Relaxed structures: Immm Rb2PtS2(001) on F-43m BeSe(100)

2 cells of Rb2PtS2(001) on 4 of BeSe(100), with [010] along [01-1]; the film is strained by +0.4% and +0.1% in the plane and −0.1% along its normal. The learned potential PET-MAD placed the film on the substrate, for up to three pairs of terminations. DFT then relaxed up to 6 Å on each side of the interface, with the rest of the substrate held and the rest of the film rigid, and the same atoms of each slab alone.

The interface (28 Be, 10 Pt, 20 Rb, 20 S and 28 Se atoms), relaxed in r2SCAN+rVV10:
106
Lattice="0 7.291 0 -7.291 0 0 0 0 57.6" pbc="T T F"
Se -5.472 -0.001 6.881
Se -1.826 3.645 6.881
Be -3.177 3.644 8.43
Be -0.479 3.645 8.432
Be -6.823 7.29 8.43
Be -4.125 7.29 8.432
Se -3.649 1.822 9.588
Se 0 1.821 9.586
Se -3.645 5.466 9.586
Se -0.004 5.468 9.588
Be -5.47 1.847 10.888
Be -1.824 1.795 10.883
Be -5.47 5.441 10.883
Be -1.825 5.493 10.888
Se -1.822 0 12.177
Se -5.468 3.645 12.177
Se -1.822 3.642 12.155
Se -5.468 7.287 12.155
Be -3.646 0 13.445
Be 0 0 13.445
Be -3.646 3.646 13.445
Be 0 3.646 13.445
Se -3.646 1.823 14.734
Se 0 1.823 14.734
Se -3.646 5.468 14.734
Se 0 5.468 14.734
Be -5.468 1.823 16.023
Be -1.823 1.823 16.023
Be -5.468 5.468 16.023
Be -1.823 5.468 16.023
Se -5.468 0 17.312
Se -1.823 0 17.312
Se -5.468 3.646 17.312
Se -1.823 3.646 17.312
Be -3.646 0 18.601
Be 0 0 18.601
Be -3.646 3.646 18.601
Be 0 3.646 18.601
Se -3.645 1.825 19.879
Se 0 1.826 19.904
Se -3.645 5.464 19.904
Se 0 5.466 19.879
Be -5.443 1.828 21.179
Be -1.847 1.828 21.179
Be -5.492 5.462 21.179
Be -1.798 5.462 21.179
Se -5.468 0 22.472
Se -1.822 0 22.472
Se -5.468 3.645 22.501
Se -1.822 3.645 22.502
Be -7.29 0.488 23.605
Be 0.001 3.145 23.643
Be -3.645 4.144 23.641
Be -3.645 6.803 23.603
Se -7.289 1.797 25.218
Se -3.644 5.491 25.215
Rb -5.455 7.287 27.613
Rb -1.808 7.271 27.613
S -7.277 2.125 29.428
S -3.63 2.114 29.419
Pt -5.453 3.631 29.418
Pt -1.808 3.633 29.418
S -7.275 5.15 29.42
S -3.631 5.139 29.427
Rb -5.452 7.276 31.315
Rb -1.807 7.277 31.314
Rb -7.276 3.634 32.434
Rb -3.631 3.626 32.433
S -5.451 1.51 34.322
S -1.806 1.51 34.322
S -5.456 5.748 34.323
S -1.811 5.748 34.323
Pt -7.276 7.273 34.321
Pt -3.63 7.273 34.321
Rb -7.277 3.629 36.197
Rb -3.632 3.629 36.197
Rb -5.454 7.275 37.34
Rb -1.809 7.275 37.34
S -7.279 2.103 39.215
S -3.633 2.103 39.215
Pt -5.453 3.628 39.213
Pt -1.808 3.628 39.213
S -7.274 5.156 39.214
S -3.628 5.156 39.214
Rb -5.455 7.275 41.089
Rb -1.809 7.275 41.089
Rb -7.277 3.629 42.232
Rb -3.631 3.629 42.232
S -5.451 1.51 44.106
S -1.806 1.51 44.106
S -5.456 5.748 44.107
S -1.811 5.748 44.107
Pt -7.276 7.273 44.105
Pt -3.63 7.273 44.105
Rb -7.278 3.629 45.999
Rb -3.633 3.629 45.999
Rb -5.457 7.281 47.081
Rb -1.811 7.281 47.081
S -7.286 2.109 49.038
S -3.64 2.109 49.038
Pt -5.46 3.632 49.032
Pt -1.815 3.632 49.032
S -7.282 5.155 49.033
S -3.637 5.155 49.033
Rb -5.466 7.273 50.689
Rb -1.82 7.273 50.689

The strained slab of Immm Rb2PtS2(001) alone (10 Pt, 20 Rb and 20 S atoms), relaxed in r2SCAN+rVV10:
50
Lattice="0 7.291 0 -7.291 0 0 0 0 36" pbc="T T F"
Rb -5.454 7.273 6.551
Rb -1.806 7.27 6.553
S -7.277 2.102 8.175
S -3.63 2.102 8.173
Pt -5.454 3.623 8.16
Pt -1.807 3.623 8.16
S -7.275 5.144 8.171
S -3.631 5.143 8.169
Rb -5.452 7.269 10.131
Rb -1.81 7.264 10.131
Rb -7.275 3.622 11.192
Rb -3.629 3.621 11.191
S -5.451 1.504 13.104
S -1.806 1.504 13.104
S -5.456 5.741 13.105
S -1.811 5.741 13.105
Pt -7.276 7.267 13.103
Pt -3.631 7.267 13.103
Rb -7.277 3.623 14.979
Rb -3.632 3.623 14.979
Rb -5.454 7.268 16.122
Rb -1.809 7.268 16.122
S -7.279 2.096 17.997
S -3.634 2.096 17.997
Pt -5.453 3.621 17.995
Pt -1.808 3.621 17.995
S -7.274 5.149 17.997
S -3.629 5.149 17.997
Rb -5.455 7.268 19.871
Rb -1.809 7.268 19.871
Rb -7.277 3.623 21.014
Rb -3.632 3.623 21.014
S -5.451 1.504 22.888
S -1.806 1.504 22.888
S -5.456 5.741 22.889
S -1.811 5.741 22.889
Pt -7.276 7.267 22.887
Pt -3.631 7.267 22.887
Rb -7.278 3.622 24.782
Rb -3.633 3.622 24.782
Rb -5.457 7.274 25.864
Rb -1.812 7.274 25.864
S -7.286 2.102 27.82
S -3.641 2.102 27.82
Pt -5.461 3.625 27.814
Pt -1.815 3.625 27.814
S -7.283 5.148 27.815
S -3.637 5.148 27.815
Rb -5.466 7.266 29.471
Rb -1.82 7.266 29.471
